Relaxed surfaces of WTi19Li9Na2B48 (P6/mmm)

Miller indices refer to the conventional cell with roughly a = 6.1 Å, c = 25.1 Å. A slab's termination, or an adsorbate's site, needn't be the most stable one. Unless it was free, the lattice is the bulk crystal's, which may come from another functional.

A (0001) slab (48 B, 9 Li, 2 Na, 19 Ti and 1 W atoms), relaxed in r2SCAN with the first 56 atoms held:
79
Lattice="6.0522 0 0 -3.0261 5.2414 0 0 0 36.9215" pbc="T T F"
B 1.513 0.874 12.004
B 4.539 0.874 12.004
B 0 1.747 12.004
B 3.026 1.747 12
B 0 3.494 12
B 3.026 3.494 12.004
B -1.513 4.368 12.004
B 1.513 4.368 12.004
Ti 0 0 13.586
Ti 3.026 0 13.589
Ti -1.513 2.621 13.589
Ti 1.513 2.621 13.589
B 1.513 0.874 15.195
B 4.539 0.874 15.195
B 0 1.748 15.195
B 3.026 1.747 15.193
B 0 3.494 15.193
B 3.026 3.494 15.195
B -1.513 4.368 15.195
B 1.513 4.368 15.195
Ti 0 0 16.811
Ti 3.026 0 16.809
Ti -1.513 2.621 16.809
Ti 1.513 2.621 16.809
B 1.517 0.876 18.403
B 4.535 0.876 18.403
B 3.026 1.747 18.423
B 0 1.752 18.403
B 0 3.494 18.423
B 3.026 3.49 18.403
B -1.509 4.366 18.403
B 1.509 4.366 18.403
W 0 0 20.019
Ti 3.026 0 20.019
Ti -1.513 2.621 20.019
Ti 1.513 2.621 20.019
B 1.517 0.876 21.635
B 4.535 0.876 21.635
B 3.026 1.747 21.615
B 0 1.752 21.635
B 0 3.494 21.615
B 3.026 3.49 21.635
B -1.509 4.366 21.635
B 1.509 4.366 21.635
Ti 0 0 23.226
Ti 3.026 0 23.229
Ti -1.513 2.621 23.229
Ti 1.513 2.621 23.229
B 1.513 0.874 24.843
B 4.539 0.874 24.843
B 0 1.748 24.843
B 3.026 1.747 24.845
B 0 3.494 24.845
B 3.026 3.494 24.843
B -1.513 4.368 24.843
B 1.513 4.368 24.843
Na 3.026 1.747 7.374
Na 0 3.494 7.374
Li 0 0 7.56
Li 3.026 0 10.523
Li -1.513 2.621 10.523
Li 1.513 2.621 10.523
Li 0 0 10.554
Ti 0 0 26.457
Ti 3.026 0 26.455
Ti -1.513 2.621 26.455
Ti 1.513 2.621 26.455
B 1.513 0.874 28.038
B 4.539 0.874 28.038
B 0 1.747 28.038
B 3.026 1.747 28.039
B 0 3.494 28.039
B 3.026 3.494 28.038
B -1.513 4.368 28.038
B 1.513 4.368 28.038
Li 0 0 29.452
Li 3.026 0 29.452
Li -1.513 2.621 29.452
Li 1.513 2.621 29.452

A (10-13) slab (144 B, 27 Li, 6 Na, 57 Ti and 3 W atoms), relaxed in r2SCAN with the first 101 atoms held:
237
Lattice="6.0522 0 0 3.0261 29.7183 0 0 0 28.7832" pbc="T T F"
B 4.539 16.843 11.736
B 7.566 16.843 11.736
Ti 3.026 18.675 11.849
B 3.026 2.183 11.86
B 6.052 2.179 11.858
Li 1.513 3.895 11.899
Li 4.539 3.895 11.899
Ti 6.052 18.677 11.851
B 4.535 20.491 11.949
B 7.569 20.491 11.949
B 3.026 12.749 12.272
B 6.052 12.745 12.27
Ti 1.513 14.556 12.369
Ti 4.539 14.556 12.369
B 4.54 27.803 12.394
B 7.565 27.803 12.394
B 3.026 16.379 12.477
B 6.052 16.38 12.478
Ti 3.026 29.631 12.504
Ti 6.052 29.628 12.502
B 1.513 1.716 12.599
B 4.539 1.716 12.599
Na 6.052 7.002 12.806
B 3.026 23.677 12.91
B 6.052 23.696 12.916
Li 3.026 10.574 12.975
Li 6.052 10.57 12.973
B 1.513 12.287 13.013
B 4.54 12.287 13.013
Ti 4.539 25.509 13.022
Ti 7.565 25.509 13.022
B 3.026 27.341 13.135
B 6.052 27.342 13.136
B 4.535 19.564 13.436
B 7.569 19.564 13.436
Ti 3.026 21.399 13.548
W 6.052 21.399 13.548
B 4.535 23.233 13.659
B 7.569 23.233 13.659
B 3.026 15.456 13.96
B 6.052 15.455 13.959
B 1.513 0.792 14.082
B 4.539 0.792 14.082
Li 3.026 2.509 14.123
Li 6.052 2.504 14.12
Ti 4.539 17.288 14.073
Ti 7.565 17.288 14.073
B 3.026 19.12 14.186
B 6.052 19.101 14.179
Na 3.026 6.077 14.289
B 1.513 11.362 14.496
B 4.54 11.362 14.496
Ti 3.026 13.166 14.591
Ti 6.052 13.169 14.593
B 3.026 26.418 14.619
B 6.052 26.417 14.617
B 4.54 14.994 14.701
B 7.565 14.994 14.701
Ti 4.539 28.241 14.726
Ti 7.565 28.241 14.726
B 3.026 0.334 14.826
B 6.052 0.33 14.823
B 4.535 22.306 15.146
B 7.569 22.306 15.146
Li 1.513 9.184 15.196
Li 4.539 9.184 15.196
B 3.026 10.9 15.238
B 6.052 10.896 15.235
Ti 3.026 24.122 15.246
Ti 6.052 24.12 15.245
B 4.539 25.955 15.359
B 7.566 25.955 15.359
B 3.026 18.181 15.654
B 6.052 18.195 15.668
Li 6.052 5.153 15.771
Ti 4.539 20.012 15.771
Ti 7.565 20.012 15.771
B 3.026 21.829 15.875
B 6.052 21.843 15.889
B 1.513 14.069 16.184
B 4.54 14.069 16.184
Li 1.513 1.122 16.346
Li 4.539 1.122 16.346
Ti 3.026 15.904 16.298
Ti 6.052 15.901 16.297
B 3.026 29.128 16.308
B 6.052 29.124 16.305
B 4.543 17.718 16.397
B 7.561 17.718 16.397
B 3.026 9.972 16.717
B 6.052 9.976 16.719
Ti 1.513 11.783 16.817
Ti 4.539 11.783 16.817
B 4.539 25.03 16.842
B 7.566 25.03 16.842
B 3.026 13.607 16.926
B 6.052 13.606 16.924
Ti 3.026 26.855 16.95
Ti 6.052 26.857 16.951
B 4.539 28.662 17.047
B 7.566 28.662 17.047
Li 1.522 6.5 7.474
Li 4.531 6.5 7.474
B 3.026 4.827 7.601
B 6.052 4.835 7.614
B 1.513 0.864 8.025
B 4.539 0.864 8.025
B 1.513 4.36 7.956
B 4.539 4.36 7.956
B 3.026 15.235 8.018
B 6.052 15.223 8.02
Ti 3.026 2.539 8.089
Ti 6.052 2.538 8.084
Na 3.026 9.637 8.109
B 4.539 14.996 8.436
B 7.566 14.996 8.436
B 3.026 26.444 8.5
B 6.052 26.491 8.514
B 3.026 0.31 8.568
B 6.052 0.315 8.573
Li 3.026 13.144 8.59
Li 6.052 13.101 8.573
Ti 4.544 28.183 8.622
Ti 7.56 28.183 8.622
B 4.522 22.442 9.042
B 7.582 22.442 9.042
Ti 6.052 24.153 9.149
B 4.543 25.935 9.051
B 7.561 25.935 9.051
W 3.026 24.144 9.254
B 1.512 3.465 9.579
B 4.54 3.465 9.579
B 3.026 18.324 9.584
B 6.052 18.319 9.587
B 3.026 21.842 9.571
B 6.052 21.877 9.558
Na 6.052 8.831 9.735
Ti 4.538 20.044 9.669
Ti 7.567 20.044 9.669
Li 3.026 5.258 9.755
Li 6.052 5.277 9.763
B 1.513 14.098 10.027
B 4.54 14.098 10.027
B 3.026 29.123 10.131
B 6.052 29.129 10.136
Ti 3.026 15.971 10.174
Ti 6.052 15.97 10.174
B 4.539 17.791 10.171
B 7.566 17.791 10.171
Ti 1.513 1.228 10.313
Ti 4.539 1.228 10.313
B 3.026 3.052 10.346
B 6.052 3.061 10.35
B 4.552 25.073 10.691
B 7.553 25.073 10.691
Li 1.528 11.936 10.777
Li 4.524 11.936 10.777
B 3.026 13.67 10.784
B 6.052 13.664 10.781
Ti 3.026 26.861 10.819
Ti 6.052 26.876 10.836
B 4.539 28.687 10.892
B 7.566 28.687 10.892
Li 3.026 7.966 11.165
B 3.026 20.96 11.196
B 6.052 20.953 11.164
Ti 4.539 22.781 11.35
Ti 7.566 22.781 11.35
B 3.026 24.6 11.438
B 6.052 24.586 11.415
Na 3.026 4.37 17.34
B 3.026 20.923 17.378
B 6.052 20.907 17.38
Ti 4.537 22.726 17.442
Ti 7.567 22.726 17.442
Li 3.026 7.814 17.512
Li 6.052 7.808 17.514
B 1.513 9.521 17.474
B 4.539 9.521 17.474
B 3.026 24.558 17.605
B 6.052 24.555 17.603
B 4.543 16.812 17.904
B 7.561 16.812 17.904
W 3.026 18.632 17.978
Ti 6.052 18.635 17.976
B 4.541 20.455 18.142
B 7.564 20.455 18.142
B 3.026 12.722 18.424
B 6.052 12.723 18.424
Ti 1.513 14.544 18.486
Ti 4.54 14.544 18.486
B 4.539 27.667 18.563
B 7.565 27.667 18.563
Li 3.026 29.357 18.588
Li 6.052 29.379 18.588
B 3.026 16.35 18.66
B 6.052 16.366 18.668
Na 6.052 3.453 18.836
B 1.513 8.651 19.019
B 4.539 8.651 19.019
Ti 3.026 10.464 19.011
Ti 6.052 10.459 19.011
B 1.513 12.288 19.181
B 4.539 12.288 19.181
B 3.026 23.626 19.178
B 6.052 23.627 19.183
Ti 4.54 25.465 19.153
Ti 7.564 25.465 19.153
B 3.026 27.106 19.176
B 6.052 27.108 19.177
Ti 3.026 21.356 19.648
Ti 6.052 21.365 19.655
B 4.538 23.069 19.727
B 7.566 23.069 19.727
B 3.026 8.296 19.796
B 6.052 8.296 19.799
B 4.539 19.562 19.763
B 7.566 19.562 19.763
Li 1.516 6.532 19.881
Li 4.536 6.532 19.881
Ti 4.539 17.291 20.166
Ti 7.566 17.291 20.166
B 3.026 15.462 20.251
B 6.052 15.464 20.253
B 3.026 19.011 20.29
B 6.052 18.986 20.27
Li 3.026 3.679 20.532
B 1.513 11.379 20.73
B 4.539 11.379 20.73
Ti 3.026 13.217 20.705
Ti 6.052 13.216 20.707
B 4.541 14.906 20.795
B 7.564 14.906 20.795
Ti 1.514 9.2 21.218
Ti 4.538 9.2 21.218
B 3.026 10.84 21.3
B 6.052 10.838 21.301

A (11-20) slab (192 B, 36 Li, 8 Na, 76 Ti and 4 W atoms), relaxed in r2SCAN with the first 158 atoms held:
316
Lattice="10.4828 0 0 0 25.2176 0 0 0 25.4153" pbc="T T F"
Ti 2.621 0 10.44
Ti 7.862 0 10.44
B 0.876 1.616 10.436
B 4.366 1.616 10.444
B 6.117 1.616 10.444
B 9.607 1.616 10.436
Ti 2.621 3.21 10.44
Ti 7.862 3.21 10.44
B 0.874 4.824 10.44
B 4.368 4.824 10.44
B 6.115 4.824 10.44
B 9.609 4.824 10.44
Ti 2.621 6.43 10.44
Ti 7.862 6.43 10.44
B 0.874 8.014 10.44
B 4.368 8.014 10.44
B 6.115 8.014 10.44
B 9.609 8.014 10.44
Li 2.621 9.493 10.44
Li 7.862 9.493 10.44
Li 2.621 15.725 10.44
Li 7.862 15.725 10.44
B 0.874 17.203 10.44
B 4.368 17.203 10.44
B 6.115 17.203 10.44
B 9.609 17.203 10.44
Ti 2.621 18.788 10.44
Ti 7.862 18.788 10.44
B 0.874 20.393 10.44
B 4.368 20.393 10.44
B 6.115 20.393 10.44
B 9.609 20.393 10.44
Ti 2.621 22.008 10.44
Ti 7.862 22.008 10.44
B 0.876 23.602 10.436
B 4.366 23.602 10.444
B 6.117 23.602 10.444
B 9.607 23.602 10.436
W 0 0 11.953
Ti 5.241 0 11.953
B 1.752 1.616 11.953
B 3.494 1.596 11.953
B 6.989 1.596 11.953
B 8.731 1.616 11.953
Ti 0 3.207 11.953
Ti 5.241 3.21 11.953
B 1.748 4.824 11.953
B 3.494 4.826 11.953
B 6.989 4.826 11.953
B 8.735 4.824 11.953
Ti 0 6.433 11.953
Ti 5.241 6.43 11.953
B 1.747 8.014 11.953
B 3.494 8.019 11.953
B 6.989 8.019 11.953
B 8.735 8.014 11.953
Li 0 9.488 11.953
Li 5.241 9.493 11.953
Li 0 12.609 11.953
Na 3.494 12.609 11.953
Na 6.989 12.609 11.953
Li 0 15.73 11.953
Li 5.241 15.725 11.953
B 1.747 17.203 11.953
B 3.494 17.198 11.953
B 6.989 17.198 11.953
B 8.735 17.203 11.953
Ti 0 18.785 11.953
Ti 5.241 18.788 11.953
B 1.748 20.393 11.953
B 3.494 20.392 11.953
B 6.989 20.392 11.953
B 8.735 20.393 11.953
Ti 0 22.01 11.953
Ti 5.241 22.008 11.953
B 1.752 23.602 11.953
B 3.494 23.621 11.953
B 6.989 23.621 11.953
B 8.731 23.602 11.953
Ti 2.621 0 13.466
Ti 7.862 0 13.466
B 0.876 1.616 13.47
B 4.366 1.616 13.462
B 6.117 1.616 13.462
B 9.607 1.616 13.47
Ti 2.621 3.21 13.466
Ti 7.862 3.21 13.466
B 0.874 4.824 13.466
B 4.368 4.824 13.466
B 6.115 4.824 13.466
B 9.609 4.824 13.466
Ti 2.621 6.43 13.466
Ti 7.862 6.43 13.466
B 0.874 8.014 13.466
B 4.368 8.014 13.466
B 6.115 8.014 13.466
B 9.609 8.014 13.466
Li 2.621 9.493 13.466
Li 7.862 9.493 13.466
Li 2.621 15.725 13.466
Li 7.862 15.725 13.466
B 0.874 17.203 13.466
B 4.368 17.203 13.466
B 6.115 17.203 13.466
B 9.609 17.203 13.466
Ti 2.621 18.788 13.466
Ti 7.862 18.788 13.466
B 0.874 20.393 13.466
B 4.368 20.393 13.466
B 6.115 20.393 13.466
B 9.609 20.393 13.466
Ti 2.621 22.008 13.466
Ti 7.862 22.008 13.466
B 0.876 23.602 13.47
B 4.366 23.602 13.462
B 6.117 23.602 13.462
B 9.607 23.602 13.47
Ti 0 0 14.979
W 5.241 0 14.979
B 1.747 1.596 14.979
B 3.49 1.616 14.979
B 6.993 1.616 14.979
B 8.736 1.596 14.979
Ti 0 3.21 14.979
Ti 5.241 3.207 14.979
B 1.747 4.826 14.979
B 3.494 4.824 14.979
B 6.989 4.824 14.979
B 8.736 4.826 14.979
Ti 0 6.43 14.979
Ti 5.241 6.433 14.979
B 1.747 8.019 14.979
B 3.494 8.014 14.979
B 6.989 8.014 14.979
B 8.736 8.019 14.979
Li 0 9.493 14.979
Li 5.241 9.488 14.979
Na 1.747 12.609 14.979
Li 5.241 12.609 14.979
Na 8.736 12.609 14.979
Li 0 15.725 14.979
Li 5.241 15.73 14.979
B 1.747 17.198 14.979
B 3.494 17.203 14.979
B 6.989 17.203 14.979
B 8.736 17.198 14.979
Ti 0 18.788 14.979
Ti 5.241 18.785 14.979
B 1.747 20.392 14.979
B 3.494 20.393 14.979
B 6.989 20.393 14.979
B 8.736 20.392 14.979
Ti 0 22.008 14.979
Ti 5.241 22.01 14.979
B 1.747 23.621 14.979
B 3.49 23.602 14.979
B 6.993 23.602 14.979
B 8.736 23.621 14.979
Li 2.635 9.286 7.211
Li 7.848 9.286 7.211
Li 2.635 15.932 7.211
Li 7.848 15.932 7.211
Ti 2.627 0 7.411
Ti 7.856 0 7.411
B 0.843 1.598 7.434
B 4.392 1.588 7.42
B 6.091 1.588 7.42
B 9.64 1.598 7.434
Ti 2.628 3.179 7.407
Ti 7.855 3.179 7.407
B 0.847 4.801 7.44
B 4.395 4.799 7.44
B 6.088 4.799 7.44
B 9.636 4.801 7.44
Ti 2.621 6.311 7.414
Ti 7.862 6.311 7.414
Ti 2.621 18.907 7.414
Ti 7.862 18.907 7.414
B 0.847 20.416 7.44
B 4.395 20.418 7.44
B 6.088 20.418 7.44
B 9.636 20.416 7.44
Ti 2.628 22.039 7.407
Ti 7.855 22.039 7.407
B 0.843 23.62 7.434
B 4.392 23.63 7.42
B 6.091 23.63 7.42
B 9.64 23.62 7.434
B 0.781 8.01 7.509
B 4.461 7.994 7.508
B 6.022 7.994 7.508
B 9.702 8.01 7.509
B 0.781 17.208 7.509
B 4.461 17.223 7.508
B 6.022 17.223 7.508
B 9.702 17.208 7.509
Ti 0 0 8.898
W 5.241 0 8.891
B 1.748 1.589 8.901
B 3.492 1.606 8.906
B 6.991 1.606 8.906
B 8.735 1.589 8.901
Ti 0 3.198 8.895
Ti 5.241 3.191 8.902
B 1.75 4.799 8.912
B 3.492 4.801 8.914
B 6.99 4.801 8.914
B 8.733 4.799 8.912
B 1.76 7.998 8.882
B 3.483 7.991 8.882
B 7 7.991 8.882
B 8.723 7.998 8.882
B 1.76 17.22 8.882
B 3.483 17.227 8.882
B 7 17.227 8.882
B 8.723 17.22 8.882
B 1.75 20.418 8.912
B 3.492 20.417 8.914
B 6.99 20.417 8.914
B 8.733 20.418 8.912
Ti 0 22.02 8.895
Ti 5.241 22.027 8.902
B 1.748 23.628 8.901
B 3.492 23.612 8.906
B 6.991 23.612 8.906
B 8.735 23.628 8.901
Ti 0 6.391 8.951
Ti 5.241 6.389 8.955
Li 0 9.498 8.987
Li 5.241 9.489 8.979
Na 1.81 12.609 8.962
Na 8.673 12.609 8.962
Li 0 15.719 8.987
Li 5.241 15.728 8.979
Ti 0 18.826 8.951
Ti 5.241 18.829 8.955
Li 5.241 12.609 9.147
Ti 2.622 0 16.515
Ti 7.861 0 16.515
B 0.877 1.609 16.499
B 4.366 1.607 16.522
B 6.117 1.607 16.522
B 9.606 1.609 16.499
Ti 2.616 3.188 16.535
Ti 7.867 3.188 16.535
B 0.869 4.799 16.508
B 4.37 4.799 16.506
B 6.113 4.799 16.506
B 9.613 4.799 16.508
Ti 2.621 6.386 16.472
Ti 7.862 6.386 16.472
B 0.862 7.988 16.538
B 4.379 7.99 16.535
B 6.104 7.99 16.535
B 9.62 7.988 16.538
Li 2.618 9.518 16.455
Li 7.865 9.518 16.455
Li 2.618 15.699 16.455
Li 7.865 15.699 16.455
B 0.862 17.229 16.538
B 4.379 17.227 16.535
B 6.104 17.227 16.535
B 9.62 17.229 16.538
Ti 2.621 18.832 16.472
Ti 7.862 18.832 16.472
B 0.869 20.419 16.508
B 4.37 20.418 16.506
B 6.113 20.418 16.506
B 9.613 20.419 16.508
Ti 2.616 22.029 16.535
Ti 7.867 22.029 16.535
B 0.877 23.609 16.499
B 4.366 23.61 16.522
B 6.117 23.61 16.522
B 9.606 23.609 16.499
Li 0 12.609 17.586
W 0 0 17.886
B 1.84 8.005 17.909
B 3.401 8.01 17.907
B 7.081 8.01 17.907
B 8.643 8.005 17.909
B 1.84 17.212 17.909
B 3.401 17.208 17.907
B 7.081 17.208 17.907
B 8.643 17.212 17.909
Ti 5.241 0 17.998
B 1.754 1.528 18.019
B 8.728 1.528 18.019
B 3.466 1.58 17.981
B 7.017 1.58 17.981
Ti 0 3.154 18.008
Ti 5.241 3.18 18.018
B 1.773 4.786 17.98
B 3.47 4.793 17.98
B 7.013 4.793 17.98
B 8.71 4.786 17.98
Ti 0 6.31 18.003
Ti 5.241 6.313 18.004
Ti 0 18.908 18.003
Ti 5.241 18.904 18.004
B 1.773 20.432 17.98
B 3.47 20.424 17.98
B 7.013 20.424 17.98
B 8.71 20.432 17.98
Ti 5.241 22.037 18.018
Ti 0 22.064 18.008
B 3.466 23.638 17.981
B 7.017 23.638 17.981
B 1.754 23.69 18.019
B 8.728 23.69 18.019
Li 5.241 9.329 18.145
Na 3.399 12.609 18.073
Na 7.083 12.609 18.073
Li 5.241 15.889 18.145
Li 0 9.325 18.168
Li 0 15.892 18.168

A (11-22) slab (192 B, 36 Li, 8 Na, 76 Ti and 4 W atoms), relaxed in r2SCAN with the first 166 atoms held:
316
Lattice="10.4828 0 0 0 25.9337 0 0 0 29.5496" pbc="T T F"
Ti 2.621 0.65 11.846
Ti 7.862 0.65 11.846
Li 0 7.112 11.841
Li 5.241 7.107 11.84
Li 2.621 13.525 11.824
Li 7.862 13.525 11.824
Ti 0 19.99 11.819
Ti 5.241 19.988 11.819
B 0.874 2.219 12.222
B 4.368 2.219 12.223
B 6.115 2.219 12.223
B 9.609 2.219 12.222
B 0.874 14.963 12.169
B 4.368 14.963 12.169
B 6.115 14.963 12.169
B 9.609 14.963 12.169
B 1.752 21.538 12.191
B 8.731 21.538 12.191
B 3.494 21.557 12.195
B 6.989 21.557 12.195
Ti 2.621 16.503 12.539
Ti 7.862 16.503 12.539
Ti 2.621 3.781 12.597
Ti 7.862 3.781 12.597
Na 1.747 10.142 12.568
Li 5.241 10.142 12.568
Na 8.736 10.142 12.568
W 0 23.109 12.568
Ti 5.241 23.109 12.568
B 0.874 18.065 12.914
B 4.368 18.065 12.913
B 6.115 18.065 12.913
B 9.609 18.065 12.914
B 1.752 24.68 12.945
B 3.494 24.661 12.94
B 6.989 24.661 12.94
B 8.731 24.68 12.945
B 0.874 5.321 12.967
B 4.368 5.321 12.967
B 6.115 5.321 12.967
B 9.609 5.321 12.967
Ti 0 0.294 13.316
Ti 5.241 0.296 13.317
Li 2.621 6.759 13.312
Li 7.862 6.759 13.312
Li 0 13.172 13.295
Li 5.241 13.177 13.296
Ti 2.621 19.634 13.29
Ti 7.862 19.634 13.29
B 1.747 14.605 13.639
B 3.494 14.61 13.64
B 6.989 14.61 13.64
B 8.736 14.605 13.639
B 1.748 1.866 13.694
B 3.494 1.868 13.694
B 6.989 1.868 13.694
B 8.735 1.866 13.694
B 0.876 21.184 13.666
B 4.366 21.185 13.658
B 6.117 21.185 13.658
B 9.607 21.184 13.666
Ti 5.241 16.147 14.009
Ti 0 16.15 14.01
Ti 2.621 22.756 14.039
Ti 7.862 22.756 14.039
Ti 0 3.431 14.069
Ti 5.241 3.427 14.068
B 1.747 4.968 14.438
B 3.494 4.973 14.439
B 6.989 4.973 14.439
B 8.735 4.968 14.438
B 1.747 17.71 14.384
B 3.494 17.712 14.385
B 6.989 17.712 14.385
B 8.736 17.71 14.384
B 0.876 24.326 14.42
B 4.366 24.328 14.413
B 6.117 24.328 14.413
B 9.607 24.326 14.42
Li 0 6.401 14.782
Li 5.241 6.406 14.783
Li 2.621 12.819 14.766
Li 7.862 12.819 14.766
Ti 0 19.281 14.761
Ti 5.241 19.284 14.762
Ti 2.621 25.877 14.788
Ti 7.862 25.877 14.788
B 0.874 14.256 15.111
B 4.368 14.256 15.112
B 6.115 14.256 15.112
B 9.609 14.256 15.111
B 3.49 20.831 15.133
B 6.993 20.831 15.133
B 1.747 20.85 15.138
B 8.736 20.85 15.138
B 0.874 1.513 15.165
B 4.368 1.513 15.165
B 6.115 1.513 15.165
B 9.609 1.513 15.165
Ti 2.621 3.074 15.54
Ti 7.862 3.074 15.54
Li 0 9.436 15.51
Na 3.494 9.436 15.51
Na 6.989 9.436 15.51
Ti 2.621 15.797 15.481
Ti 7.862 15.797 15.481
Ti 0 22.403 15.51
W 5.241 22.403 15.51
B 0.874 4.615 15.91
B 4.368 4.615 15.909
B 6.115 4.615 15.909
B 9.609 4.615 15.91
B 0.874 17.359 15.855
B 4.368 17.358 15.856
B 6.115 17.358 15.856
B 9.609 17.359 15.855
B 1.747 23.955 15.883
B 3.49 23.974 15.888
B 6.993 23.974 15.888
B 8.736 23.955 15.883
Li 0 12.471 16.239
Li 5.241 12.466 16.238
Ti 2.621 18.928 16.233
Ti 7.862 18.928 16.233
Li 2.621 6.053 16.255
Li 7.862 6.053 16.255
Ti 0 25.524 16.26
Ti 5.241 25.521 16.259
B 1.747 1.162 16.637
B 3.494 1.16 16.636
B 6.989 1.16 16.636
B 8.736 1.162 16.637
B 1.747 13.903 16.583
B 3.494 13.899 16.582
B 6.989 13.899 16.582
B 8.735 13.903 16.583
B 0.876 20.479 16.601
B 4.366 20.477 16.608
B 6.117 20.477 16.608
B 9.607 20.479 16.601
Ti 0 2.721 17.011
Ti 5.241 2.724 17.012
Ti 0 15.441 16.952
Ti 5.241 15.444 16.952
Ti 2.621 22.05 16.982
Ti 7.862 22.05 16.982
B 1.748 17.005 17.327
B 3.494 17.004 17.327
B 6.989 17.004 17.327
B 8.735 17.005 17.327
B 1.747 4.267 17.382
B 3.494 4.262 17.381
B 6.989 4.262 17.381
B 8.736 4.267 17.382
B 0.876 23.622 17.355
B 4.366 23.62 17.363
B 6.117 23.62 17.363
B 9.607 23.622 17.355
Li 0 5.699 17.726
Li 5.241 5.695 17.725
Li 2.621 12.113 17.709
Li 7.862 12.113 17.709
Ti 0 18.578 17.705
Ti 5.241 18.575 17.704
Ti 2.621 25.171 17.731
Ti 7.862 25.171 17.731
Li 0 14.96 7.182
Li 5.241 14.963 7.18
B 1.839 16.055 7.829
B 3.402 16.053 7.828
B 7.081 16.053 7.828
B 8.644 16.055 7.829
Ti 0 17.726 8.143
Ti 5.241 17.731 8.146
B 1.77 19.175 8.528
B 3.471 19.183 8.531
B 7.012 19.183 8.531
B 8.712 19.175 8.528
Li 2.621 14.298 8.897
Li 7.861 14.298 8.897
Ti 0 20.745 8.872
Ti 5.241 20.77 8.885
B 0.862 15.717 9.167
B 4.379 15.719 9.165
B 6.104 15.719 9.165
B 9.62 15.717 9.167
B 1.775 22.289 9.283
B 3.487 22.35 9.259
B 6.995 22.35 9.259
B 8.708 22.289 9.283
Ti 2.621 17.277 9.62
Ti 7.862 17.277 9.62
Ti 0 23.829 9.638
W 5.241 23.802 9.748
B 0.872 18.82 9.963
B 4.372 18.821 9.962
B 6.111 18.821 9.962
B 9.611 18.82 9.963
B 3.484 25.322 9.979
B 6.998 25.322 9.979
B 1.779 25.365 10.03
B 8.704 25.365 10.03
Li 5.241 13.949 10.342
Li 0 13.956 10.34
Ti 2.625 20.387 10.311
Ti 7.858 20.387 10.311
Ti 0 0.998 10.373
Ti 5.241 0.969 10.376
B 1.755 15.332 10.681
B 3.488 15.336 10.681
B 6.995 15.336 10.681
B 8.728 15.332 10.681
B 0.875 21.917 10.695
B 4.365 21.91 10.717
B 6.118 21.91 10.717
B 9.607 21.917 10.695
B 3.467 2.542 10.784
B 7.016 2.542 10.784
B 1.773 2.551 10.784
B 8.71 2.551 10.784
Ti 0 16.874 11.049
Ti 5.241 16.878 11.048
Ti 0 4.06 11.127
Ti 5.241 4.055 11.128
Ti 2.62 23.478 11.078
Ti 7.863 23.478 11.078
B 1.744 18.44 11.444
B 3.496 18.443 11.443
B 6.987 18.443 11.443
B 8.739 18.44 11.444
B 0.876 25.043 11.448
B 9.607 25.043 11.448
B 4.364 25.04 11.471
B 6.119 25.04 11.471
B 1.835 5.677 11.608
B 3.408 5.673 11.608
B 7.075 5.673 11.608
B 8.648 5.677 11.608
B 0.784 13.548 17.937
B 9.699 13.548 17.937
B 4.426 13.614 18.019
B 6.057 13.614 18.019
B 0.878 0.783 18.102
B 4.364 0.783 18.104
B 6.119 0.783 18.104
B 9.605 0.783 18.102
B 1.749 20.122 18.094
B 3.493 20.131 18.105
B 6.99 20.131 18.105
B 8.734 20.122 18.094
Na 1.753 8.723 18.356
Na 8.73 8.723 18.356
Ti 2.611 15.137 18.393
Ti 7.872 15.137 18.393
Ti 2.621 2.343 18.498
Ti 7.862 2.343 18.498
W 0 21.679 18.483
Ti 5.241 21.677 18.479
B 4.381 16.643 18.778
B 6.101 16.643 18.778
B 0.84 16.675 18.761
B 9.642 16.675 18.761
B 1.749 23.242 18.846
B 3.494 23.224 18.847
B 6.989 23.224 18.847
B 8.733 23.242 18.846
B 0.867 3.878 18.86
B 4.374 3.886 18.864
B 6.109 3.886 18.864
B 9.616 3.878 18.86
Ti 2.599 18.228 19.171
Ti 7.883 18.228 19.171
Ti 0 24.777 19.222
Ti 5.241 24.781 19.228
Li 2.605 5.3 19.256
Li 7.878 5.3 19.256
B 0.848 19.789 19.539
B 4.399 19.763 19.524
B 6.084 19.763 19.524
B 9.634 19.789 19.539
B 1.749 0.406 19.587
B 3.493 0.404 19.588
B 6.99 0.404 19.588
B 8.734 0.406 19.587
Li 5.241 14.815 19.813
Ti 0 1.946 19.92
Ti 5.241 1.951 19.922
Ti 2.616 21.327 19.923
Ti 7.867 21.327 19.923
B 0.85 22.873 20.287
B 4.397 22.884 20.276
B 6.086 22.884 20.276
B 9.633 22.873 20.287
B 1.758 3.488 20.372
B 3.483 3.494 20.373
B 7 3.494 20.373
B 8.725 3.488 20.372
Li 0 4.948 20.635
Li 5.241 4.969 20.653
Ti 2.614 24.411 20.673
Ti 7.869 24.411 20.673
B 0.848 0.053 21.021
B 4.394 0.054 21.022
B 6.089 0.054 21.022
B 9.635 0.053 21.021
Li 0 7.906 21.087
Na 3.451 7.92 21.34
Na 7.032 7.92 21.34
Ti 2.623 1.51 21.406
Ti 7.86 1.51 21.406
B 0.781 3.167 21.708
B 4.46 3.169 21.71
B 6.023 3.169 21.71
B 9.702 3.167 21.708
Li 2.615 4.359 22.3
Li 7.868 4.359 22.3
